Relaxed structures from a DFT study of a vacancy of Ti in free-standing monolayer TiS3

They can include metastable forms and reference structures, such as a clean host or a free molecule. Learned potentials proposed many of the starting structures, and made any amorphous part.

A slab (S144Ti47), relaxed in r2SCAN+rVV10:
191
Lattice="20.407 0 0 0 20.027 0 0 0 22" pbc="T T F"
S 6.788 1.501 8.106
S 10.203 1.494 8.106
S 13.61 1.497 8.113
S 6.799 3.535 8.131
S 10.195 3.529 8.112
S 13.592 3.532 8.119
S 20.397 3.531 8.122
S 6.795 6.497 8.144
S 10.201 6.494 8.141
S 13.608 6.493 8.149
S 3.402 8.523 8.147
S 10.2 8.528 8.144
S 13.602 8.527 8.149
S 6.806 11.483 8.15
S 10.208 11.482 8.144
S 17.005 11.487 8.147
S 6.8 13.517 8.15
S 10.206 13.516 8.141
S 13.613 13.513 8.144
S 0.011 16.478 8.122
S 6.815 16.478 8.12
S 10.212 16.481 8.113
S 13.608 16.474 8.132
S 6.797 18.513 8.114
S 10.205 18.516 8.106
S 13.62 18.509 8.106
S 3.343 1.468 8.216
S 17.042 1.488 8.194
S 3.397 3.501 8.151
S 17.002 3.523 8.162
S 3.393 6.488 8.168
S 17.008 6.495 8.161
S 20.404 6.489 8.185
S 6.799 8.531 8.152
S 16.997 8.529 8.158
S 20.402 8.522 8.15
S 0.006 11.487 8.15
S 3.41 11.481 8.158
S 13.609 11.479 8.152
S 0.004 13.521 8.186
S 3.399 13.515 8.162
S 17.015 13.522 8.168
S 3.406 16.486 8.163
S 17.01 16.509 8.15
S 3.366 18.521 8.195
S 17.065 18.542 8.217
S 0.001 1.503 8.281
S 0.001 18.506 8.281
Ti 5.111 2.514 9.637
Ti 8.504 2.508 9.612
Ti 11.897 2.509 9.612
Ti 15.287 2.518 9.629
Ti 8.5 7.509 9.644
Ti 11.9 7.509 9.644
Ti 8.507 12.501 9.644
Ti 11.907 12.501 9.644
Ti 5.12 17.492 9.63
Ti 8.51 17.501 9.613
Ti 11.904 17.502 9.612
Ti 15.297 17.496 9.637
Ti 1.68 2.6 9.726
Ti 18.712 2.588 9.719
Ti 1.703 7.522 9.663
Ti 5.101 7.511 9.655
Ti 15.3 7.509 9.657
Ti 18.698 7.521 9.665
Ti 1.709 12.489 9.665
Ti 5.107 12.5 9.658
Ti 15.307 12.499 9.655
Ti 18.705 12.488 9.663
Ti 1.696 17.421 9.72
Ti 18.728 17.409 9.726
S 5.102 5.013 10.544
S 8.499 5.007 10.527
S 11.895 5.008 10.526
S 15.29 5.013 10.544
S 8.504 10.005 10.545
S 11.904 10.005 10.545
S 5.117 14.997 10.545
S 8.512 15.002 10.527
S 11.908 15.003 10.527
S 15.305 14.997 10.544
S 5.188 20.016 10.493
S 8.521 20.019 10.483
S 11.886 20.018 10.483
S 15.22 20.021 10.492
S 1.716 5.045 10.56
S 18.679 5.044 10.564
S 1.704 10.003 10.557
S 5.103 10.007 10.554
S 15.304 10.003 10.553
S 18.704 10.006 10.557
S 1.728 14.966 10.565
S 18.691 14.965 10.56
S 18.683 0.044 10.66
S 1.728 19.966 10.66
S 3.447 2.52 11.428
S 6.821 2.503 11.394
S 10.199 2.502 11.38
S 13.578 2.504 11.394
S 16.934 2.523 11.433
S 0.015 2.691 11.421
S 3.405 7.515 11.43
S 6.805 7.506 11.417
S 10.2 7.505 11.412
S 13.595 7.507 11.418
S 16.997 7.508 11.433
S 20.403 7.519 11.432
S 0.004 12.49 11.433
S 3.411 12.502 11.434
S 6.813 12.503 11.419
S 10.207 12.505 11.412
S 13.602 12.504 11.417
S 17.002 12.495 11.43
S 20.393 17.317 11.421
S 3.474 17.487 11.435
S 6.831 17.506 11.395
S 10.209 17.508 11.38
S 13.587 17.507 11.394
S 16.961 17.491 11.428
Ti 3.619 0.009 12.305
Ti 13.541 0.002 12.268
Ti 3.405 5.011 12.334
Ti 6.803 5.003 12.302
Ti 10.195 5.001 12.293
Ti 13.587 5.005 12.302
Ti 16.985 5 12.334
Ti 20.402 5.03 12.335
Ti 0 10.004 12.329
Ti 3.404 10.008 12.327
Ti 6.805 10.005 12.317
Ti 10.204 10.005 12.312
Ti 13.602 10.005 12.317
Ti 17.003 10.001 12.327
Ti 0.005 14.978 12.335
Ti 3.423 15.01 12.334
Ti 6.82 15.005 12.303
Ti 10.212 15.009 12.293
Ti 13.605 15.007 12.302
Ti 17.003 14.998 12.334
Ti 6.867 20.008 12.269
Ti 10.204 20.018 12.251
Ti 16.79 20 12.303
S 19.054 0.518 12.731
S 1.353 19.494 12.732
S 5.324 1.002 13.836
S 8.602 1.007 13.77
S 11.926 1.007 13.785
S 18.683 3.91 13.769
S 1.687 3.987 13.83
S 5.094 3.983 13.814
S 8.488 3.98 13.799
S 11.877 3.979 13.795
S 15.264 3.989 13.822
S 1.722 6.035 13.823
S 5.129 6.018 13.821
S 8.513 6.014 13.8
S 11.894 6.013 13.804
S 15.281 6.023 13.813
S 5.107 8.986 13.818
S 8.505 8.988 13.816
S 11.899 8.987 13.814
S 15.298 8.989 13.826
S 18.703 8.96 13.8
S 1.704 11.048 13.8
S 5.11 11.02 13.827
S 8.508 11.023 13.814
S 11.903 11.022 13.815
S 15.301 11.024 13.818
S 5.127 13.987 13.814
S 8.514 13.997 13.804
S 11.895 13.996 13.8
S 15.279 13.992 13.82
S 18.686 13.973 13.823
S 5.143 16.021 13.822
S 8.53 16.031 13.795
S 11.919 16.03 13.799
S 15.313 16.026 13.814
S 18.719 16.02 13.831
S 1.724 16.098 13.771
S 8.483 19.003 13.785
S 11.807 19.004 13.77
S 15.085 19.007 13.835
S 2.009 0.983 13.863
S 15.301 1.007 13.852
S 18.687 5.946 13.894
S 1.701 9.012 13.85
S 18.706 10.996 13.85
S 1.72 14.061 13.894
S 5.107 19.002 13.854
S 18.4 19.028 13.862

A slab (S144Ti47), relaxed in r2SCAN+rVV10:
191
Lattice="20.407 0 0 0 20.027 0 0 0 22" pbc="T T F"
S 6.786 1.491 8.037
S 10.203 1.486 8.032
S 13.617 1.49 8.022
S 0.003 3.54 8.046
S 10.194 3.52 8.042
S 13.593 3.524 8.034
S 17.003 3.525 8.038
S 3.412 8.512 8.048
S 0.01 11.483 8.034
S 13.603 11.481 8.047
S 17.003 11.474 8.043
S 3.408 13.514 8.049
S 10.206 13.518 8.047
S 13.609 13.515 8.044
S 17.012 13.508 8.041
S 0.01 16.477 7.976
S 6.807 16.495 8.049
S 10.199 16.488 8.038
S 13.591 16.487 8.021
S 16.991 16.483 8.007
S 10.193 18.522 8.028
S 13.6 18.521 8.012
S 17.021 18.52 8.028
S 0.008 1.508 8.144
S 3.34 1.457 8.146
S 17.045 1.49 8.075
S 3.391 3.488 8.076
S 6.798 3.525 8.065
S 0.008 6.491 8.073
S 3.403 6.477 8.076
S 6.803 6.489 8.056
S 10.207 6.485 8.055
S 13.611 6.487 8.054
S 17.014 6.489 8.059
S 0.004 8.524 8.052
S 6.806 8.523 8.064
S 10.204 8.519 8.056
S 13.604 8.521 8.055
S 17.003 8.524 8.053
S 3.42 11.479 8.054
S 6.81 11.489 8.054
S 10.206 11.483 8.053
S 0.008 13.517 8.064
S 6.804 13.523 8.057
S 3.416 16.498 8.07
S 0.014 18.51 8.099
S 3.372 18.533 8.088
S 6.788 18.53 8.051
Ti 8.499 2.499 9.544
Ti 11.906 2.501 9.53
Ti 15.312 2.507 9.524
Ti 1.712 12.49 9.548
Ti 11.907 12.503 9.548
Ti 15.308 12.498 9.544
Ti 18.708 12.489 9.542
Ti 8.502 17.509 9.541
Ti 11.903 17.507 9.524
Ti 15.306 17.504 9.506
Ti 18.709 17.466 9.526
Ti 5.096 2.506 9.565
Ti 18.719 2.545 9.588
Ti 1.708 7.516 9.563
Ti 5.104 7.504 9.565
Ti 8.505 7.501 9.557
Ti 11.907 7.502 9.555
Ti 15.309 7.505 9.556
Ti 18.708 7.516 9.559
Ti 5.108 12.505 9.559
Ti 8.507 12.504 9.553
Ti 1.675 17.43 9.588
Ti 5.104 17.512 9.56
Ti 1.65 2.575 9.659
S 8.505 4.998 10.449
S 11.905 4.996 10.443
S 15.304 5.004 10.445
S 1.71 10.005 10.449
S 11.907 10.003 10.449
S 15.306 10.004 10.449
S 18.708 10.007 10.448
S 1.731 14.973 10.435
S 8.508 15.008 10.442
S 11.906 15.009 10.432
S 15.302 15.003 10.424
S 18.69 14.972 10.416
S 5.158 20.02 10.443
S 8.518 20.016 10.423
S 11.896 20.015 10.403
S 15.27 20.016 10.405
S 1.713 -0.002 10.531
S 1.718 5.031 10.467
S 5.105 5.006 10.463
S 18.692 5.036 10.453
S 5.108 10.008 10.455
S 8.508 10.004 10.452
S 5.112 15.009 10.452
S 18.748 20.008 10.453
S 6.817 2.494 11.324
S 10.212 2.491 11.304
S 13.606 2.484 11.3
S 16.975 2.503 11.315
S 0.003 7.523 11.327
S 3.407 7.514 11.334
S 6.809 7.502 11.328
S 10.208 7.5 11.323
S 13.606 7.5 11.323
S 17.005 7.509 11.329
S 0.006 12.497 11.313
S 3.407 12.508 11.327
S 6.811 12.506 11.323
S 10.21 12.507 11.318
S 13.609 12.507 11.314
S 17.007 12.502 11.314
S 20.374 17.335 11.263
S 3.42 17.508 11.342
S 6.817 17.51 11.322
S 10.212 17.513 11.302
S 13.608 17.518 11.289
S 16.984 17.499 11.283
S 3.437 2.513 11.351
S 20.38 2.625 11.359
Ti 17.112 20.01 11.97
Ti 13.585 20.013 12.129
Ti 0.005 5.023 12.224
Ti 3.401 5.006 12.249
Ti 6.803 4.999 12.222
Ti 10.205 4.995 12.211
Ti 13.607 4.996 12.208
Ti 17.012 5.011 12.221
Ti 0.006 10.011 12.217
Ti 3.406 10.011 12.224
Ti 6.807 10.005 12.221
Ti 10.208 10.004 12.217
Ti 13.609 10.005 12.216
Ti 17.01 10.008 12.217
Ti 0.006 14.987 12.185
Ti 3.409 15.018 12.227
Ti 6.811 15.007 12.215
Ti 10.211 15.009 12.204
Ti 13.611 15.01 12.194
Ti 17.013 14.999 12.192
Ti 3.517 20.006 12.241
Ti 6.833 20.003 12.206
Ti 10.203 20.011 12.171
S 1.108 19.634 12.546
S 1.705 16.113 13.637
S 1.957 1.007 13.739
S 8.585 1.003 13.692
S 11.945 0.999 13.689
S 1.694 3.988 13.739
S 5.104 3.981 13.731
S 8.505 3.979 13.719
S 11.909 3.976 13.713
S 15.314 3.967 13.694
S 18.719 3.966 13.69
S 1.712 6.04 13.721
S 5.124 6.016 13.738
S 8.517 6.013 13.715
S 11.905 6.01 13.709
S 15.291 6.001 13.732
S 1.701 9.021 13.747
S 5.106 8.987 13.717
S 8.507 8.988 13.72
S 11.907 8.988 13.718
S 15.307 8.99 13.716
S 18.708 8.993 13.714
S 5.111 11.021 13.728
S 8.513 11.023 13.718
S 11.911 11.022 13.716
S 15.31 11.025 13.717
S 18.713 11.028 13.716
S 1.706 11.058 13.69
S 5.106 13.986 13.711
S 8.508 13.994 13.713
S 11.903 13.997 13.702
S 15.293 14.008 13.711
S 18.687 14.015 13.723
S 5.128 16.02 13.729
S 8.527 16.028 13.709
S 11.927 16.031 13.7
S 15.332 16.041 13.672
S 18.736 16.049 13.656
S 8.517 18.998 13.712
S 11.915 19.005 13.697
S 5.255 0.986 13.755
S 18.69 6.002 13.756
S 1.699 14.077 13.775
S 5.078 18.985 13.767
S 15.146 0.968 13.918
S 15.133 19.022 13.905
S 17.912 0.964 14.024
S 17.93 19.031 14.021

A slab (S144Ti47), relaxed in r2SCAN+rVV10:
191
Lattice="20.407 0 0 0 20.027 0 0 0 22" pbc="T T F"
S 6.781 1.514 8.046
S 20.392 3.53 7.999
S 0 8.52 8.044
S 0.002 11.482 8.031
S 3.418 11.481 8.049
S 16.992 11.474 8.046
S 17.005 13.509 8.045
S 3.402 16.496 8.042
S 16.966 16.485 8.034
S 20.389 16.479 7.955
S 6.796 18.498 8.019
S 13.599 18.526 8.047
S 17.005 18.523 8.045
S 0.014 1.499 8.136
S 3.346 1.474 8.137
S 10.199 1.483 8.06
S 13.617 1.474 8.065
S 17.028 1.48 8.068
S 3.392 3.506 8.083
S 6.797 3.545 8.083
S 10.197 3.518 8.063
S 13.592 3.508 8.064
S 16.973 3.517 8.057
S 0.006 6.486 8.082
S 3.405 6.488 8.071
S 6.804 6.493 8.061
S 10.205 6.485 8.063
S 13.606 6.48 8.062
S 17.009 6.488 8.057
S 3.413 8.522 8.055
S 6.806 8.527 8.07
S 10.203 8.519 8.064
S 13.599 8.515 8.059
S 16.994 8.523 8.056
S 6.81 11.482 8.063
S 10.204 11.488 8.059
S 13.596 11.484 8.055
S 0.003 13.516 8.068
S 3.405 13.515 8.054
S 6.804 13.515 8.054
S 10.205 13.522 8.058
S 13.604 13.518 8.052
S 6.815 16.466 8.056
S 10.201 16.494 8.054
S 13.585 16.491 8.055
S 3.348 18.529 8.088
S 10.2 18.528 8.052
S 20.399 18.511 8.108
Ti 1.705 12.486 9.546
Ti 18.698 12.487 9.544
Ti 5.099 17.482 9.529
Ti 15.303 17.51 9.546
Ti 18.687 17.478 9.535
Ti 5.092 2.52 9.569
Ti 8.507 2.508 9.562
Ti 11.912 2.493 9.562
Ti 15.317 2.487 9.566
Ti 18.698 2.525 9.563
Ti 1.628 2.604 9.633
Ti 1.704 7.522 9.56
Ti 5.104 7.51 9.567
Ti 8.507 7.505 9.565
Ti 11.907 7.5 9.563
Ti 15.305 7.5 9.56
Ti 18.699 7.516 9.557
Ti 5.105 12.502 9.559
Ti 8.508 12.505 9.56
Ti 11.906 12.505 9.559
Ti 15.303 12.499 9.551
Ti 1.631 17.406 9.581
Ti 8.508 17.503 9.551
Ti 11.906 17.513 9.556
S 5.198 20.013 10.331
S 18.682 5.04 10.445
S 1.706 10.005 10.45
S 18.702 10.004 10.448
S 1.726 14.962 10.433
S 5.108 15.009 10.45
S 15.297 15.002 10.443
S 18.676 14.962 10.419
S 8.473 20.019 10.438
S 11.87 20.018 10.443
S 15.274 20.003 10.443
S 1.724 5.047 10.464
S 5.101 5.004 10.473
S 8.504 5.002 10.462
S 11.903 4.996 10.457
S 15.3 4.995 10.456
S 5.105 10.009 10.459
S 8.506 10.006 10.46
S 11.903 10.003 10.456
S 15.3 10 10.452
S 8.508 15.01 10.453
S 11.903 15.012 10.451
S 18.679 20.016 10.472
S 1.631 20.023 10.58
S 6.804 2.497 11.335
S 10.201 2.494 11.33
S 13.605 2.491 11.331
S 17.013 2.493 11.339
S 20.375 2.68 11.301
S -0.001 7.526 11.324
S 3.405 7.518 11.336
S 6.806 7.506 11.333
S 10.205 7.502 11.332
S 13.603 7.5 11.33
S 17 7.508 11.33
S 0.001 12.488 11.311
S 3.403 12.507 11.326
S 6.806 12.51 11.326
S 10.206 12.508 11.328
S 13.604 12.505 11.324
S 17 12.493 11.318
S 20.369 17.304 11.255
S 3.413 17.51 11.315
S 6.805 17.516 11.315
S 10.201 17.519 11.323
S 13.603 17.514 11.321
S 17.004 17.495 11.315
S 3.387 2.498 11.378
Ti 3.662 0.025 11.993
Ti 17.077 19.971 12.146
Ti 10.228 -0.001 12.218
Ti 6.807 5.012 12.232
Ti 10.21 5.002 12.226
Ti 13.608 4.994 12.224
Ti 17 5.001 12.225
Ti 20.396 5.039 12.211
Ti 3.4 10.015 12.226
Ti 6.804 10.01 12.227
Ti 10.207 10.006 12.225
Ti 13.606 10.003 12.222
Ti 17.003 10.003 12.219
Ti 20.404 10.01 12.217
Ti 3.4 15.011 12.225
Ti 6.807 15.009 12.217
Ti 10.212 15.011 12.22
Ti 13.613 15.012 12.216
Ti 17.008 14.994 12.209
Ti 20.398 14.973 12.183
Ti 6.869 20.024 12.222
Ti 13.628 20.024 12.209
Ti 3.401 5.03 12.252
S 1.245 19.606 12.664
S 1.696 16.105 13.633
S 5.034 1.016 13.697
S 8.513 1.012 13.731
S 11.948 1.005 13.732
S 15.444 0.98 13.718
S 1.679 4.002 13.725
S 5.101 4.004 13.744
S 8.497 3.988 13.727
S 11.891 3.978 13.723
S 15.286 3.975 13.727
S 18.691 3.963 13.688
S 1.719 6.041 13.736
S 5.126 6.037 13.739
S 8.519 6.022 13.73
S 11.915 6.013 13.727
S 15.308 6.011 13.725
S 1.695 9.02 13.743
S 5.1 8.996 13.725
S 8.501 8.993 13.727
S 11.902 8.987 13.724
S 15.302 8.987 13.723
S 18.703 8.98 13.707
S 5.106 11.03 13.728
S 8.509 11.027 13.725
S 11.909 11.022 13.725
S 15.308 11.022 13.721
S 18.708 11.015 13.728
S 1.7 11.056 13.695
S 5.105 13.99 13.712
S 8.5 13.997 13.721
S 11.898 13.994 13.716
S 15.288 13.993 13.717
S 18.683 13.978 13.707
S 5.113 16.024 13.727
S 8.515 16.03 13.715
S 11.923 16.028 13.722
S 15.334 16.028 13.711
S 18.738 16.015 13.687
S 5.016 19.003 13.668
S 8.47 19.001 13.727
S 11.844 19.001 13.709
S 15.169 19.002 13.74
S 18.706 6 13.756
S 1.7 14.07 13.774
S 0.619 1.028 13.885
S 18.839 0.878 14.045
S 18.334 18.986 13.994

A slab (S144Ti47), relaxed in r2SCAN+rVV10:
191
Lattice="20.407 0 0 0 20.027 0 0 0 22" pbc="T T F"
S 0.014 1.478 8.144
S 3.41 1.488 8.141
S 0.01 3.514 8.089
S 3.429 3.525 8.132
S 17.005 3.499 8.133
S 0.006 6.488 8.148
S 3.407 6.494 8.138
S 6.809 6.485 8.149
S 13.61 6.476 8.15
S 17.013 6.477 8.148
S 0.007 8.523 8.123
S 3.419 8.529 8.139
S 6.818 8.52 8.15
S 17.003 8.512 8.135
S 3.406 11.496 8.134
S 16.988 11.479 8.139
S 20.401 11.485 8.123
S 3.395 13.531 8.147
S 6.798 13.534 8.149
S 13.599 13.525 8.15
S 17 13.515 8.139
S 20.402 13.519 8.147
S 3.404 16.508 8.131
S 16.978 16.485 8.135
S 20.396 16.493 8.088
S 16.998 18.521 8.147
S 20.39 18.529 8.144
S 6.814 1.475 8.164
S 10.215 1.466 8.176
S 13.623 1.467 8.162
S 17.035 1.464 8.171
S 6.826 3.509 8.164
S 10.216 3.499 8.181
S 13.605 3.5 8.171
S 10.209 6.477 8.154
S 10.213 8.512 8.156
S 13.606 8.51 8.153
S 6.802 11.499 8.153
S 10.195 11.498 8.157
S 13.589 11.49 8.15
S 10.199 13.533 8.154
S 6.803 16.509 8.171
S 10.192 16.511 8.182
S 13.58 16.501 8.166
S 3.373 18.542 8.167
S 6.784 18.542 8.162
S 10.191 18.545 8.177
S 13.594 18.535 8.165
Ti 1.699 2.5 9.624
Ti 5.099 2.498 9.647
Ti 18.751 2.488 9.644
Ti 1.709 7.518 9.633
Ti 5.11 7.506 9.644
Ti 15.312 7.493 9.646
Ti 18.713 7.513 9.635
Ti 1.695 12.496 9.634
Ti 5.096 12.515 9.646
Ti 15.298 12.503 9.645
Ti 18.699 12.491 9.633
Ti 1.658 17.518 9.639
Ti 15.308 17.512 9.649
Ti 18.711 17.506 9.629
Ti 8.508 2.484 9.674
Ti 11.92 2.477 9.675
Ti 15.334 2.482 9.654
Ti 8.51 7.498 9.654
Ti 11.911 7.491 9.655
Ti 8.497 12.519 9.655
Ti 11.898 12.513 9.655
Ti 5.074 17.527 9.653
Ti 8.486 17.533 9.675
Ti 11.898 17.527 9.675
S 1.692 0.007 10.509
S 1.714 5.026 10.529
S 5.112 5.007 10.543
S 15.32 4.992 10.547
S 18.718 5.012 10.535
S 1.703 10.007 10.533
S 5.102 10.01 10.541
S 8.503 10.008 10.546
S 11.905 10.002 10.547
S 15.306 9.999 10.542
S 18.705 10.002 10.533
S 1.691 14.995 10.533
S 5.088 15.017 10.546
S 15.296 15.003 10.544
S 18.694 14.982 10.53
S 18.721 20.003 10.521
S 5.098 0 10.555
S 8.513 4.994 10.556
S 11.916 4.988 10.558
S 8.492 15.022 10.558
S 11.895 15.016 10.557
S 8.496 20.022 10.587
S 11.909 20.016 10.586
S 15.309 20.01 10.557
S 3.386 2.515 11.397
S 6.79 2.492 11.43
S 10.211 2.484 11.442
S 13.633 2.479 11.43
S 17.044 2.495 11.402
S 0.021 2.581 11.384
S 0.006 7.52 11.397
S 3.403 7.509 11.404
S 6.805 7.505 11.415
S 10.21 7.499 11.42
S 13.615 7.495 11.416
S 17.018 7.498 11.405
S 3.39 12.51 11.404
S 6.793 12.515 11.416
S 10.198 12.511 11.421
S 13.603 12.505 11.416
S 17.005 12.499 11.404
S 20.402 12.488 11.397
S 20.392 17.425 11.383
S 3.362 17.513 11.399
S 6.774 17.531 11.43
S 10.195 17.527 11.443
S 13.616 17.519 11.431
S 17.02 17.494 11.401
Ti 3.243 0.007 12.208
Ti 17.163 20.002 12.21
Ti 6.737 0.001 12.325
Ti 0.017 5.032 12.283
Ti 3.406 5.01 12.301
Ti 6.808 4.999 12.315
Ti 10.214 4.992 12.323
Ti 13.622 4.988 12.317
Ti 17.028 4.996 12.305
Ti 0 10.004 12.299
Ti 3.401 10.009 12.302
Ti 6.802 10.01 12.309
Ti 10.204 10.005 12.312
Ti 13.606 10 12.309
Ti 17.007 10 12.302
Ti 3.381 15.013 12.304
Ti 6.786 15.023 12.316
Ti 10.193 15.018 12.324
Ti 13.6 15.011 12.316
Ti 17.003 14.998 12.303
Ti 20.393 14.977 12.282
Ti 10.202 20.019 12.348
Ti 13.666 20.01 12.324
S 4.987 1.007 13.848
S 8.462 1.01 13.844
S 11.941 1.003 13.843
S 15.404 0.992 13.843
S 1.705 3.986 13.775
S 5.104 3.985 13.805
S 8.51 3.983 13.821
S 11.919 3.977 13.821
S 15.33 3.973 13.808
S 18.737 3.976 13.778
S 1.718 6.02 13.816
S 5.109 6.019 13.81
S 8.511 6.017 13.815
S 11.92 6.011 13.816
S 15.321 6.007 13.81
S 18.714 6.01 13.817
S 1.699 8.989 13.8
S 5.097 8.993 13.806
S 8.499 8.991 13.811
S 11.904 8.985 13.81
S 15.309 8.982 13.806
S 18.708 8.983 13.799
S 1.699 11.024 13.799
S 5.099 11.027 13.805
S 8.503 11.025 13.81
S 11.908 11.019 13.811
S 15.31 11.017 13.806
S 18.709 11.018 13.801
S 1.696 13.995 13.815
S 5.088 14.003 13.81
S 8.488 14 13.817
S 11.897 13.993 13.816
S 15.298 13.99 13.811
S 18.691 13.987 13.817
S 1.672 16.029 13.78
S 5.078 16.037 13.808
S 8.488 16.034 13.821
S 11.898 16.027 13.821
S 15.305 16.025 13.805
S 18.707 16.021 13.774
S 4.999 19.019 13.839
S 8.464 19.008 13.843
S 11.942 19.001 13.844
S 1.679 19.052 13.843
S 1.672 0.973 13.887
S 18.705 0.951 13.866
S 15.405 19.006 13.856
S 18.682 19.029 13.912

A slab (S144Ti47, charge +1, net moment 1 μB), relaxed in r2SCAN+rVV10:
191
Lattice="20.407 0 0 0 20.027 0 0 0 22" pbc="T T F"
S 6.791 1.5 8.105
S 10.204 1.494 8.105
S 13.61 1.496 8.112
S 6.799 3.534 8.131
S 10.196 3.528 8.111
S 13.594 3.531 8.118
S 20.399 3.526 8.122
S 6.795 6.497 8.143
S 10.202 6.494 8.141
S 13.609 6.493 8.149
S 3.403 8.52 8.147
S 10.2 8.527 8.144
S 13.603 8.526 8.149
S 20.403 8.521 8.15
S 0.005 11.489 8.15
S 6.805 11.484 8.15
S 10.207 11.483 8.144
S 17.005 11.49 8.147
S 6.799 13.517 8.149
S 10.206 13.516 8.141
S 13.613 13.513 8.143
S 0.008 16.484 8.122
S 6.814 16.48 8.118
S 10.211 16.483 8.111
S 13.608 16.476 8.131
S 6.798 18.514 8.111
S 10.204 18.516 8.105
S 13.617 18.51 8.105
S 3.348 1.466 8.212
S 17.041 1.487 8.189
S 3.397 3.498 8.152
S 17.004 3.521 8.164
S 3.392 6.487 8.168
S 17.01 6.495 8.161
S 20.405 6.488 8.186
S 6.799 8.529 8.152
S 16.998 8.528 8.159
S 3.409 11.482 8.159
S 13.609 11.481 8.152
S 0.003 13.522 8.186
S 3.398 13.515 8.161
S 17.016 13.523 8.168
S 3.403 16.49 8.163
S 17.011 16.512 8.152
S 3.366 18.523 8.19
S 17.06 18.545 8.213
S 0.001 1.499 8.274
S 0 18.511 8.274
Ti 5.113 2.512 9.634
Ti 8.505 2.507 9.609
Ti 11.898 2.508 9.609
Ti 15.287 2.514 9.626
Ti 8.501 7.508 9.641
Ti 11.901 7.508 9.642
Ti 8.506 12.502 9.642
Ti 11.907 12.503 9.642
Ti 5.12 17.496 9.626
Ti 8.509 17.502 9.609
Ti 11.902 17.503 9.609
Ti 15.295 17.499 9.634
Ti 1.682 2.589 9.721
Ti 18.714 2.58 9.714
Ti 1.702 7.521 9.661
Ti 5.101 7.509 9.652
Ti 15.302 7.508 9.655
Ti 18.7 7.521 9.663
Ti 1.707 12.49 9.663
Ti 5.106 12.502 9.655
Ti 15.307 12.501 9.652
Ti 18.705 12.489 9.661
Ti 1.694 17.43 9.714
Ti 18.726 17.421 9.721
S 5.103 5.012 10.546
S 8.501 5.006 10.53
S 11.896 5.008 10.53
S 15.292 5.012 10.547
S 8.504 10.005 10.549
S 11.904 10.005 10.549
S 5.116 14.999 10.547
S 8.511 15.003 10.53
S 11.907 15.004 10.53
S 15.304 14.998 10.547
S 5.19 20.015 10.495
S 8.522 20.019 10.486
S 11.885 20.019 10.486
S 15.217 20.022 10.495
S 1.715 5.04 10.564
S 18.682 5.04 10.569
S 1.704 10.003 10.56
S 5.103 10.007 10.557
S 15.305 10.003 10.557
S 18.704 10.007 10.56
S 1.726 14.97 10.569
S 18.693 14.97 10.564
S 18.677 0.041 10.658
S 1.731 19.968 10.658
S 3.449 2.516 11.425
S 6.822 2.502 11.39
S 10.2 2.502 11.376
S 13.578 2.503 11.39
S 16.934 2.517 11.429
S 0.015 2.684 11.415
S 3.405 7.512 11.425
S 6.805 7.505 11.413
S 10.201 7.505 11.408
S 13.596 7.506 11.414
S 16.998 7.505 11.43
S 20.403 7.519 11.43
S 0.004 12.491 11.43
S 3.41 12.505 11.43
S 6.812 12.504 11.414
S 10.207 12.505 11.408
S 13.603 12.505 11.413
S 17.003 12.498 11.426
S 20.393 17.327 11.415
S 3.474 17.493 11.429
S 6.83 17.507 11.39
S 10.208 17.509 11.376
S 13.585 17.509 11.391
S 16.959 17.494 11.426
Ti 3.62 0.008 12.308
Ti 13.541 0.001 12.273
Ti 3.405 5.008 12.335
Ti 6.803 5.001 12.304
Ti 10.196 4.999 12.295
Ti 13.588 5.003 12.304
Ti 16.986 4.997 12.335
Ti 20.403 5.031 12.338
Ti 0 10.005 12.331
Ti 3.403 10.008 12.328
Ti 6.805 10.005 12.319
Ti 10.204 10.005 12.314
Ti 13.603 10.005 12.319
Ti 17.004 10.002 12.328
Ti 0.005 14.979 12.338
Ti 3.421 15.013 12.335
Ti 6.819 15.007 12.304
Ti 10.211 15.011 12.295
Ti 13.604 15.009 12.304
Ti 17.002 15.002 12.336
Ti 6.867 20.009 12.272
Ti 10.204 20.019 12.254
Ti 16.788 20.001 12.309
S 19.052 0.512 12.738
S 1.356 19.499 12.739
S 5.324 1.001 13.838
S 8.6 1.006 13.771
S 11.922 1.007 13.786
S 18.686 3.91 13.769
S 1.687 3.989 13.831
S 5.096 3.983 13.815
S 8.49 3.98 13.8
S 11.88 3.979 13.796
S 15.268 3.989 13.822
S 1.723 6.034 13.822
S 5.129 6.016 13.82
S 8.513 6.013 13.799
S 11.895 6.012 13.803
S 15.282 6.021 13.812
S 5.106 8.986 13.818
S 8.504 8.989 13.816
S 11.9 8.988 13.814
S 15.298 8.99 13.826
S 18.703 8.961 13.799
S 1.705 11.049 13.799
S 5.109 11.02 13.826
S 8.508 11.022 13.814
S 11.903 11.021 13.816
S 15.302 11.024 13.818
S 5.126 13.989 13.812
S 8.513 13.999 13.803
S 11.894 13.997 13.799
S 15.279 13.994 13.82
S 18.685 13.976 13.822
S 5.14 16.022 13.822
S 8.528 16.032 13.796
S 11.917 16.031 13.8
S 15.312 16.027 13.815
S 18.72 16.021 13.832
S 1.722 16.101 13.769
S 8.485 19.004 13.786
S 11.808 19.004 13.772
S 15.084 19.008 13.838
S 2.01 0.983 13.868
S 15.296 1.007 13.854
S 18.687 5.944 13.895
S 1.701 9.014 13.851
S 18.707 10.996 13.851
S 1.721 14.066 13.895
S 5.111 19.003 13.854
S 18.398 19.028 13.868
